Relaxed structures from a DFT study of these cases:
- interstitial C in Ru (P63/mmc)
- a neutral Ru vacancy in Ru (P63/mmc)
- C trapped at a vacancy in Ru (P63/mmc)
- C migration by the interstitial mechanism in Ru (P63/mmc)

They can include metastable forms, forms that only their symmetry keeps from distorting, and reference structures, such as a clean host or a free molecule. Many lattices were held, and may come from another functional. Learned potentials proposed many of the starting structures, and made any amorphous part.

A supercell (1 C and 96 Ru atoms), relaxed in r2SCAN:
97
Lattice="10.8188 0 0 -5.4094 9.3694 0 0 0 12.783" pbc="T T T"
Ru -0.032 1.58 1.045
Ru 5.441 1.58 1.045
Ru 2.705 1.669 1.022
Ru -2.705 6.21 1.045
Ru -4.15 8.535 1.023
Ru -1.26 8.535 1.023
Ru 8.114 1.558 1.066
Ru -1.349 3.906 1.066
Ru 1.36 3.901 1.065
Ru 4.05 3.901 1.065
Ru 6.759 3.906 1.066
Ru 2.705 6.246 1.062
Ru 0.001 6.254 1.065
Ru 5.409 6.255 1.065
Ru 1.346 8.584 1.065
Ru 4.064 8.584 1.065
C 2.705 0 2.13
Ru 1.26 0.834 3.239
Ru 4.149 0.834 3.239
Ru 6.755 0.786 3.197
Ru 9.473 0.785 3.197
Ru -0.001 3.115 3.197
Ru 5.41 3.115 3.197
Ru 8.114 3.123 3.2
Ru 2.705 3.16 3.216
Ru -1.36 5.469 3.197
Ru 1.349 5.464 3.196
Ru 4.06 5.464 3.196
Ru 6.769 5.469 3.197
Ru -2.705 7.701 3.239
Ru 0.032 7.79 3.217
Ru 2.705 7.811 3.196
Ru 5.378 7.79 3.217
Ru 2.705 1.571 5.346
Ru 8.114 1.559 5.329
Ru -1.35 3.905 5.329
Ru 1.351 3.909 5.332
Ru 4.058 3.909 5.332
Ru 6.759 3.905 5.329
Ru 0.004 6.242 5.332
Ru 2.704 6.246 5.321
Ru 5.405 6.243 5.332
Ru -4.066 8.584 5.346
Ru -1.344 8.584 5.346
Ru 1.357 8.587 5.332
Ru 4.052 8.587 5.332
Ru -0.014 1.57 5.358
Ru 5.423 1.57 5.358
Ru -2.705 6.23 5.358
Ru 1.35 0.782 7.459
Ru 4.059 0.782 7.459
Ru 6.765 0.781 7.461
Ru 9.463 0.781 7.461
Ru -0.002 3.126 7.461
Ru 2.704 3.128 7.458
Ru 5.411 3.126 7.461
Ru 8.114 3.123 7.455
Ru -1.351 5.462 7.461
Ru 1.354 5.467 7.457
Ru 4.055 5.467 7.457
Ru 6.76 5.462 7.461
Ru -2.705 7.806 7.459
Ru 0.003 7.806 7.458
Ru 2.704 7.806 7.457
Ru 5.405 7.806 7.458
Ru -0.004 1.564 9.587
Ru 2.705 1.564 9.586
Ru 5.413 1.564 9.587
Ru 8.114 1.564 9.588
Ru -1.354 3.903 9.588
Ru 1.35 3.907 9.584
Ru 4.059 3.908 9.584
Ru 6.763 3.903 9.588
Ru -2.705 6.242 9.587
Ru 0.002 6.243 9.584
Ru 2.705 6.246 9.589
Ru 5.407 6.243 9.584
Ru -4.059 8.588 9.586
Ru -1.351 8.588 9.586
Ru 1.356 8.589 9.584
Ru 4.053 8.589 9.584
Ru 1.344 0.786 11.699
Ru 4.065 0.785 11.699
Ru 6.767 0.782 11.713
Ru 9.461 0.782 11.712
Ru -0.004 3.127 11.712
Ru 2.704 3.139 11.687
Ru 5.413 3.127 11.713
Ru 8.114 3.123 11.723
Ru -1.351 5.46 11.712
Ru 1.35 5.464 11.716
Ru 4.059 5.464 11.716
Ru 6.76 5.46 11.713
Ru -2.705 7.799 11.699
Ru 0.014 7.8 11.687
Ru 2.705 7.811 11.716
Ru 5.396 7.8 11.687

A supercell (1 C and 95 Ru atoms), relaxed in r2SCAN:
96
Lattice="10.8188 0 0 -5.4094 9.3694 0 0 0 12.783" pbc="T T T"
C -1.133 2.216 0.203
Ru 8.067 1.516 1.108
Ru 2.69 1.559 1.069
Ru 5.381 1.564 1.065
Ru 1.387 3.922 1.079
Ru 4.058 3.903 1.065
Ru 6.744 3.914 1.078
Ru -1.337 3.968 1.109
Ru -0.01 6.242 1.067
Ru 5.41 6.245 1.065
Ru -2.722 6.269 1.065
Ru 2.692 6.253 1.065
Ru 4.058 8.549 1.079
Ru -4.062 8.602 1.069
Ru -1.35 8.587 1.067
Ru 1.351 8.599 1.067
Ru 1.311 0.804 3.184
Ru 4.054 0.779 3.2
Ru 6.74 0.78 3.212
Ru 9.495 0.778 3.208
Ru 0.016 3.1 3.209
Ru 2.701 3.121 3.186
Ru 5.403 3.126 3.202
Ru 8.113 3.123 3.215
Ru -1.363 5.484 3.212
Ru 1.351 5.471 3.202
Ru 4.053 5.468 3.197
Ru 6.756 5.469 3.202
Ru -2.705 7.811 3.199
Ru 0.001 7.807 3.2
Ru 2.699 7.805 3.202
Ru 5.41 7.812 3.186
Ru -0.001 1.562 5.32
Ru 2.699 1.558 5.32
Ru 5.403 1.563 5.332
Ru 8.114 1.557 5.323
Ru -1.349 3.905 5.323
Ru 1.349 3.904 5.316
Ru 4.055 3.903 5.323
Ru 6.763 3.903 5.326
Ru 0.001 6.248 5.329
Ru 2.705 6.246 5.329
Ru 5.408 6.248 5.324
Ru -2.709 6.25 5.332
Ru -4.057 8.595 5.32
Ru -1.355 8.59 5.324
Ru 1.351 8.586 5.329
Ru 4.055 8.591 5.316
Ru 2.707 3.117 7.446
Ru 5.416 7.808 7.446
Ru 1.356 0.778 7.451
Ru 4.055 0.781 7.459
Ru 6.761 0.779 7.454
Ru 9.468 0.777 7.458
Ru 0.003 3.123 7.458
Ru 5.411 3.123 7.457
Ru 8.119 3.12 7.458
Ru -1.352 5.466 7.455
Ru 1.355 5.468 7.455
Ru 4.059 5.464 7.46
Ru 6.762 5.463 7.457
Ru -2.707 7.809 7.459
Ru 0.002 7.806 7.458
Ru 2.704 7.803 7.455
Ru 0.012 1.554 9.575
Ru 2.704 1.561 9.594
Ru 5.408 1.56 9.582
Ru 8.111 1.552 9.581
Ru -1.346 3.91 9.582
Ru 1.373 3.907 9.556
Ru 4.06 3.895 9.589
Ru 6.768 3.9 9.578
Ru -2.705 6.247 9.582
Ru 0.002 6.246 9.585
Ru 2.703 6.247 9.585
Ru 5.419 6.247 9.59
Ru -4.058 8.589 9.594
Ru -1.351 8.587 9.589
Ru 1.353 8.586 9.585
Ru 4.064 8.568 9.556
Ru 9.475 0.724 11.706
Ru 1.351 0.781 11.718
Ru 4.054 0.78 11.717
Ru 6.735 0.772 11.707
Ru 0.052 3.144 11.706
Ru 2.696 3.121 11.726
Ru 5.418 3.124 11.718
Ru 8.095 3.134 11.722
Ru -1.358 5.492 11.707
Ru 1.347 5.454 11.713
Ru 4.055 5.466 11.712
Ru 6.765 5.456 11.718
Ru -2.706 7.81 11.717
Ru 0.006 7.804 11.715
Ru 2.712 7.817 11.713
Ru 5.406 7.816 11.726
